Relaxed surfaces of UB6O12 (R-3)

Miller indices refer to the conventional cell with roughly a = 11.5 Å, c = 5.7 Å. A slab's termination, or an adsorbate's site, needn't be the most stable one. Unless it was free, the lattice is the bulk crystal's, which may come from another functional.

A (10-11) slab (18 B, 36 O and 3 U atoms), relaxed in r2SCAN:
57
Lattice="6.8582 0 0 -2.5978 6.3471 0 0 0 30.9688" pbc="T T F"
O 3.643 0.863 8.209
B 4.191 2.055 8.606
O 3.3 3.115 8.623
O 5.502 2.23 8.962
B 0.652 6.189 9.019
O -0.663 5.838 9.162
O 1.634 5.515 9.704
B -0.576 2.304 10.09
O 0.662 2.886 10.087
B -1.349 5.615 10.327
U 2.559 3.822 10.405
O 4.403 4.82 10.387
O 3.505 2.141 11.206
O 5.847 1.726 11.272
O -0.944 6.263 11.458
B 4.584 1.463 11.721
O 2.272 4.622 12.285
O 4.385 0.575 12.735
B -1.12 5.929 12.765
O -0.62 4.733 13.198
B 2.09 5.664 13.157
O 0.893 0.465 13.628
B -0.959 3.773 14.1
O 4.593 3.397 14.23
O 2.139 5.385 14.491
O 0.039 3.13 14.779
O 2.851 2.117 15.16
B 3.823 3.066 15.308
U 0.935 1.393 15.484
B 2.307 6.068 15.661
O 5.877 0.669 15.809
O -0.766 6.004 16.19
O 3.992 3.749 16.478
O 1.538 5.737 16.738
B 0.232 5.361 16.869
O 0.977 2.321 17.341
B 4.041 3.47 17.812
O -0.108 4.401 17.771
O 4.344 2.212 18.234
B 0.392 3.205 18.204
O 3.859 4.512 18.683
B 4.145 1.323 19.248
O 0.217 2.87 19.51
O 2.882 1.061 19.697
O 5.224 0.646 19.762
B 0.622 3.519 20.642
O 1.728 4.313 20.582
U 3.571 5.312 20.564
B 2.446 0.483 20.879
O -1.389 6.248 20.882
O 4.497 3.619 21.265
O -0.064 3.296 21.807
B 5.479 2.945 21.95
O 3.227 0.557 22.006
O 2.831 6.019 22.345
B 4.538 0.732 22.363
O 5.085 1.924 22.76

A (11-20) slab (12 B, 24 O and 2 U atoms), relaxed in r2SCAN with the first 16 atoms held:
38
Lattice="5.8486 0 0 1.9495 6.5752 0 0 0 26.8635" pbc="T T F"
O 2.976 2.948 11.792
O 3.095 5.327 11.785
B 1.701 2.511 11.985
B 3.651 4.107 12.059
O 4.703 0.416 12.266
O 4.925 4.055 12.534
O 1.026 2.859 13.122
B 5.6 3.245 13.404
B 4.147 0.043 13.459
O 2.873 0.428 13.741
O 6.772 5.807 14.33
O 5.044 2.872 14.597
B 2.198 5.756 14.805
B 2.198 0.777 14.878
O 0.923 0.34 15.071
O 2.754 4.536 15.078
O 6.402 2.838 8.444
B 1.535 1.902 8.67
O 2.795 2.435 8.666
O 1.189 0.574 8.855
B 3.971 2.462 9.317
B 5.941 3.825 9.286
O 4.596 3.676 9.578
O 4.519 1.26 9.702
O 6.707 4.841 9.807
U 7.79 6.561 10.541
O 1.118 1.643 11.13
O 2.781 1.645 15.733
U 3.907 3.301 16.323
O 4.99 5.022 17.056
O 5.228 2.028 17.161
O 7.102 6.187 17.286
B 5.777 0.826 17.547
B 5.756 6.038 17.578
O 2.71 2.714 18.008
O 1.104 0.852 18.197
B 2.364 1.386 18.193
O 3.346 0.45 18.419

A (10-10) slab (24 B, 48 O and 4 U atoms), relaxed in r2SCAN:
76
Lattice="5.8486 0 0 0 11.3886 0 0 0 28.6108" pbc="T T F"
O 1.119 5.388 7.868
O 5.113 3.321 8.647
O 5.15 7.236 8.645
O 2.96 7.895 8.977
B 5.545 2.121 9.081
U 5.821 5.289 9.228
B 4.288 8.104 9.212
O 1.05 1.88 9.257
O 4.73 1.067 9.485
O 1.138 9.298 9.484
B 1.816 8.152 9.618
B 1.785 2.81 9.941
O 4.67 9.136 10.062
B 3.602 1.262 10.209
O 3.058 2.519 10.308
O 1.261 4.017 10.301
B 0.078 9.604 10.324
O 1.283 7.156 10.513
O 3.025 0.238 10.927
O 4.601 5.24 10.864
O 0.373 10.31 11.455
B 1.738 7.166 11.826
B 4.183 4.394 11.885
O 3.021 7.544 12.033
O 0.777 1.722 12.255
O 4.942 3.348 12.295
O 2.979 4.642 12.454
U 1.823 11.347 12.582
B 0.337 2.958 12.66
O 0.93 6.805 12.848
B 3.642 8.505 12.783
O 2.988 9.663 13.072
O 4.93 8.279 13.181
B 5.579 7.093 13.427
O 1.074 3.72 13.52
B 2.304 4.285 13.589
O 3.036 1.13 13.78
O 5.068 6.17 14.291
O 0.78 10.913 14.319
O 2.812 4.564 14.831
B 3.544 1.409 15.022
O 4.774 1.974 15.091
B 0.269 9.99 15.183
O 0.919 8.804 15.43
O 2.861 7.42 15.538
B 2.207 8.578 15.828
O 4.918 10.278 15.763
B 5.511 2.737 15.95
U 4.026 5.736 16.029
O 2.869 1.052 16.157
O 0.906 2.346 16.316
O 5.072 3.972 16.356
O 2.827 9.539 16.578
B 1.665 1.3 16.725
B 4.11 9.917 16.785
O 5.476 6.773 17.156
O 1.247 0.454 17.747
O 2.824 5.457 17.684
O 4.566 9.926 18.098
O 4.588 1.678 18.31
O 2.791 3.175 18.303
B 5.771 7.479 18.286
B 2.247 4.433 18.402
O 1.179 7.947 18.549
B 4.064 2.884 18.67
B 4.032 8.931 18.993
O 1.119 4.627 19.126
O 4.711 7.785 19.127
U 0.027 0.405 19.383
O 4.798 3.814 19.353
B 1.561 8.979 19.398
B 0.304 3.574 19.53
O 2.888 9.188 19.634
O 0.736 2.373 19.964
O 0.698 9.847 19.966
O 4.73 0.306 20.743
